Relaxed surfaces of AgInSi2O6 (C2/c)

Miller indices refer to the conventional cell with roughly a = 10.0 Å, b = 9.2 Å, c = 5.4 Å, beta = 107.0°. A slab's termination, or an adsorbate's site, needn't be the most stable one. Unless it was free, the lattice is the bulk crystal's, which may come from another functional.

A (110) slab with OH added as an adsorbate (4 Ag, 1 H, 4 In, 25 O and 8 Si atoms, net moment 1 μB), relaxed in r2SCAN with the first 31 atoms held:
42
Lattice="5.3865 0 0 1.4535 6.6615 0 0 0 29.0024" pbc="T T F"
O 1.639 6.599 6.183
Ag 0.462 1.993 6.665
O 5.821 4.406 7.303
O 3.083 4.544 7.315
Si 1.735 5.49 7.298
Si 4.428 4.261 8.201
O 4.433 2.75 8.771
O 1.691 6.271 8.766
In 4.034 0.807 9.348
O 4.467 5.456 9.352
O 2.22 1.304 10.286
In 2.764 5.946 10.59
O 1.992 3.995 10.742
O 4.933 0.382 11.278
Si 2.219 2.538 11.357
Ag 5.398 4.664 11.747
O 3.672 2.501 12.145
O 0.972 2.268 12.408
Si 4.922 1.472 12.494
O 3.597 5.951 12.532
O 4.696 0.903 13.97
Si 3.371 5.383 14.008
O 1.935 4.587 14.095
O 4.622 4.354 14.357
Ag 2.895 2.19 14.756
Si 6.075 4.317 15.145
O 3.361 6.473 15.224
O 0.915 2.86 15.76
In 5.53 0.909 15.913
O 6.073 5.551 16.216
O 3.827 1.399 17.15
In 4.327 6.02 17.282
O 1.185 0.557 17.726
O 3.505 4.089 17.803
Si 3.773 2.568 18.306
Si 1.084 1.367 19.145
O 5.208 2.416 19.109
Ag 1.865 5.045 19.184
O 5.257 5.751 19.214
O 2.479 2.238 19.295
H 5.141 6.418 19.901
O 0.97 0.182 20.244

A (110) slab (4 Ag, 4 In, 24 O and 8 Si atoms), relaxed in r2SCAN with the first 31 atoms held:
40
Lattice="5.3865 0 0 1.4535 6.6615 0 0 0 29.0024" pbc="T T F"
O 1.639 6.599 6.183
Ag 0.462 1.993 6.665
O 5.821 4.406 7.303
O 3.083 4.544 7.315
Si 1.735 5.49 7.298
Si 4.428 4.261 8.201
O 4.433 2.75 8.771
O 1.691 6.271 8.766
In 4.034 0.807 9.348
O 4.467 5.456 9.352
O 2.22 1.304 10.286
In 2.764 5.946 10.59
O 1.992 3.995 10.742
O 4.933 0.382 11.278
Si 2.219 2.538 11.357
Ag 5.398 4.664 11.747
O 3.672 2.501 12.145
O 0.972 2.268 12.408
Si 4.922 1.472 12.494
O 3.597 5.951 12.532
O 4.696 0.903 13.97
Si 3.371 5.383 14.008
O 1.935 4.587 14.095
O 4.622 4.354 14.357
Ag 2.895 2.19 14.756
Si 6.075 4.317 15.145
O 3.361 6.473 15.224
O 0.915 2.86 15.76
In 5.53 0.909 15.913
O 6.073 5.551 16.216
O 3.827 1.399 17.15
In 4.259 6.051 17.155
O 1.213 0.585 17.734
O 3.868 4.105 17.726
Si 3.863 2.596 18.299
Si 1.17 1.367 19.201
O 5.201 2.304 19.194
O 2.466 2.456 19.191
Ag 2.443 4.867 19.841
O 1.273 0.259 20.316

A (110) slab (4 Ag, 4 In, 24 O and 8 Si atoms), relaxed in HSE06+D4 with the first 31 atoms held:
40
Lattice="5.3865 0 0 1.4535 6.6615 0 0 0 29.0024" pbc="T T F"
O 1.639 6.599 6.183
Ag 0.462 1.993 6.665
O 5.821 4.406 7.303
O 3.083 4.544 7.315
Si 1.735 5.49 7.298
Si 4.428 4.261 8.201
O 4.433 2.75 8.771
O 1.691 6.271 8.766
In 4.034 0.807 9.348
O 4.467 5.456 9.352
O 2.22 1.304 10.286
In 2.764 5.946 10.59
O 1.992 3.995 10.742
O 4.933 0.382 11.278
Si 2.219 2.538 11.357
Ag 5.398 4.664 11.747
O 3.672 2.501 12.145
O 0.972 2.268 12.408
Si 4.922 1.472 12.494
O 3.597 5.951 12.532
O 4.696 0.903 13.97
Si 3.371 5.383 14.008
O 1.935 4.587 14.095
O 4.622 4.354 14.357
Ag 2.895 2.19 14.756
Si 6.075 4.317 15.145
O 3.361 6.473 15.224
O 0.915 2.86 15.76
In 5.53 0.909 15.913
O 6.073 5.551 16.216
O 3.827 1.399 17.15
In 4.262 6.047 17.132
O 1.231 0.586 17.713
O 3.864 4.114 17.717
Si 3.869 2.604 18.283
Si 1.179 1.373 19.177
O 5.217 2.32 19.16
O 2.478 2.456 19.176
Ag 2.41 4.87 19.837
O 1.27 0.268 20.288

A (110) slab with OH added as an adsorbate (4 Ag, 1 H, 4 In, 25 O and 8 Si atoms, net moment 1 μB), relaxed in HSE06+D4 with the first 31 atoms held:
42
Lattice="5.3865 0 0 1.4535 6.6615 0 0 0 29.0024" pbc="T T F"
O 1.639 6.599 6.183
Ag 0.462 1.993 6.665
O 5.821 4.406 7.303
O 3.083 4.544 7.315
Si 1.735 5.49 7.298
Si 4.428 4.261 8.201
O 4.433 2.75 8.771
O 1.691 6.271 8.766
In 4.034 0.807 9.348
O 4.467 5.456 9.352
O 2.22 1.304 10.286
In 2.764 5.946 10.59
O 1.992 3.995 10.742
O 4.933 0.382 11.278
Si 2.219 2.538 11.357
Ag 5.398 4.664 11.747
O 3.672 2.501 12.145
O 0.972 2.268 12.408
Si 4.922 1.472 12.494
O 3.597 5.951 12.532
O 4.696 0.903 13.97
Si 3.371 5.383 14.008
O 1.935 4.587 14.095
O 4.622 4.354 14.357
Ag 2.895 2.19 14.756
Si 6.075 4.317 15.145
O 3.361 6.473 15.224
O 0.915 2.86 15.76
In 5.53 0.909 15.913
O 6.073 5.551 16.216
O 3.827 1.399 17.15
In 4.325 6.014 17.258
O 1.193 0.556 17.71
O 3.495 4.097 17.796
Si 3.772 2.578 18.286
Si 1.085 1.381 19.113
O 5.217 2.432 19.075
Ag 1.856 5.081 19.184
O 5.265 5.774 19.176
O 2.484 2.232 19.278
H 5.128 6.438 19.857
O 0.954 0.199 20.219
